Relaxed structures: Fm-3m Cu(111) on Fm-3m Au(111)

9 cells of Cu(111) on 7 of Au(111), with [1-10] along [2-31]; the film is strained by +1.6% and +1.6% in the plane and −1.0% along its normal. The learned potential PET-MAD placed the film on the substrate, for up to three pairs of terminations. DFT then relaxed up to 6 Å on each side of the interface, with the rest of the substrate held and the rest of the film rigid, and the same atoms of each slab alone.

The interface (Au35Cu54), relaxed in r2SCAN+rVV10:
89
Lattice="-1.4537 7.5535 0 -5.8147 -5.0357 0 0 0 35.84" pbc="T T F"
Au -5.813 -3.36 6.952
Au -4.359 -0.842 6.952
Au -1.452 -0.842 6.952
Au -5.813 1.676 6.952
Au -2.906 1.676 6.952
Au -4.359 4.194 6.952
Au -1.452 4.194 6.952
Au -4.361 -2.522 9.38
Au -5.814 -0.004 9.38
Au -2.907 -0.004 9.38
Au -4.361 2.514 9.38
Au -1.454 2.514 9.38
Au -2.907 5.032 9.38
Au -1.453 7.55 9.38
Au -5.815 -1.679 11.751
Au -2.907 -1.679 11.751
Au -4.361 0.839 11.751
Au -1.454 0.839 11.751
Au -5.815 3.357 11.751
Au -2.907 3.357 11.751
Au -1.454 5.875 11.751
Au -5.823 -3.33 14.09
Au -4.35 -0.822 14.121
Au -1.441 -0.849 14.09
Au -5.78 1.706 14.089
Au -2.921 1.685 14.14
Au -4.344 4.242 14.137
Au -1.419 4.194 14.138
Au -5.791 -5.013 16.405
Au -4.601 -2.416 16.537
Au -2.819 -0.235 16.538
Au -5.591 0.215 16.541
Au -1.623 2.361 16.541
Au -4.403 2.807 16.543
Au -2.628 4.994 16.544
Cu -4.338 -0.782 18.724
Cu -2.886 3.414 18.725
Cu -6.21 -2.449 18.79
Cu -1.949 -1.557 18.789
Cu -2.372 0.958 18.787
Cu -4.862 1.675 18.798
Cu -5.269 4.2 18.792
Cu -1.017 5.101 18.79
Cu -5.792 -4.965 18.902
Cu -5.295 -3.548 20.838
Cu -3.381 -1.886 20.794
Cu -5.783 -1.028 20.793
Cu -1.447 -0.199 20.837
Cu -3.843 0.62 20.796
Cu -6.275 1.458 20.841
Cu -1.903 2.331 20.791
Cu -4.329 3.13 20.795
Cu -2.422 4.832 20.793
Cu -4.82 -2.143 22.846
Cu -2.885 -0.477 22.847
Cu -5.297 0.366 22.847
Cu -0.944 1.212 22.848
Cu -3.358 2.043 22.833
Cu -5.782 2.885 22.849
Cu -1.426 3.73 22.832
Cu -3.854 4.56 22.833
Cu -1.916 6.238 22.848
Cu -5.786 -4.943 24.873
Cu -3.848 -3.265 24.873
Cu -6.271 -2.426 24.873
Cu -1.909 -1.586 24.873
Cu -4.332 -0.747 24.873
Cu -6.755 0.092 24.873
Cu -2.394 0.931 24.873
Cu -4.817 1.771 24.873
Cu -2.879 3.449 24.873
Cu -5.307 -3.551 26.885
Cu -3.369 -1.873 26.885
Cu -5.791 -1.034 26.885
Cu -1.43 -0.194 26.885
Cu -3.853 0.645 26.885
Cu -6.276 1.484 26.885
Cu -1.915 2.324 26.885
Cu -4.338 3.163 26.885
Cu -2.4 4.841 26.885
Cu -4.822 -2.151 28.889
Cu -2.884 -0.473 28.889
Cu -5.307 0.366 28.889
Cu -0.946 1.206 28.889
Cu -3.368 2.045 28.889
Cu -5.791 2.884 28.889
Cu -1.43 3.723 28.889
Cu -3.853 4.563 28.889
Cu -1.915 6.241 28.889

The strained slab of Fm-3m Cu(111) alone (Cu54), relaxed in r2SCAN+rVV10:
54
Lattice="-1.4537 7.5535 0 -5.8147 -5.0357 0 0 0 23.04" pbc="T T F"
Cu -5.787 -4.949 6.473
Cu -3.849 -3.271 6.473
Cu -6.271 -2.432 6.473
Cu -1.91 -1.592 6.473
Cu -4.333 -0.753 6.473
Cu -6.756 0.086 6.473
Cu -2.395 0.926 6.473
Cu -4.818 1.765 6.473
Cu -2.88 3.443 6.473
Cu -5.303 -3.55 8.474
Cu -3.364 -1.872 8.474
Cu -5.787 -1.033 8.474
Cu -1.426 -0.193 8.474
Cu -3.849 0.646 8.474
Cu -6.272 1.485 8.474
Cu -1.911 2.325 8.474
Cu -4.333 3.164 8.474
Cu -2.395 4.842 8.474
Cu -4.818 -2.149 10.498
Cu -2.88 -0.47 10.498
Cu -5.302 0.369 10.498
Cu -0.941 1.208 10.498
Cu -3.364 2.047 10.498
Cu -5.787 2.887 10.498
Cu -1.426 3.726 10.498
Cu -3.849 4.565 10.498
Cu -1.91 6.244 10.498
Cu -5.788 -4.949 12.524
Cu -3.849 -3.271 12.524
Cu -6.272 -2.431 12.524
Cu -1.911 -1.592 12.524
Cu -4.334 -0.753 12.524
Cu -6.757 0.087 12.524
Cu -2.396 0.926 12.524
Cu -4.819 1.765 12.524
Cu -2.88 3.444 12.524
Cu -5.309 -3.557 14.536
Cu -3.37 -1.878 14.536
Cu -5.793 -1.039 14.536
Cu -1.432 -0.2 14.536
Cu -3.855 0.639 14.536
Cu -6.278 1.479 14.536
Cu -1.917 2.318 14.536
Cu -4.34 3.157 14.536
Cu -2.401 4.836 14.536
Cu -4.824 -2.157 16.54
Cu -2.886 -0.479 16.54
Cu -5.309 0.361 16.54
Cu -0.947 1.2 16.54
Cu -3.37 2.039 16.54
Cu -5.793 2.878 16.54
Cu -1.432 3.718 16.54
Cu -3.855 4.557 16.54
Cu -1.916 6.236 16.54
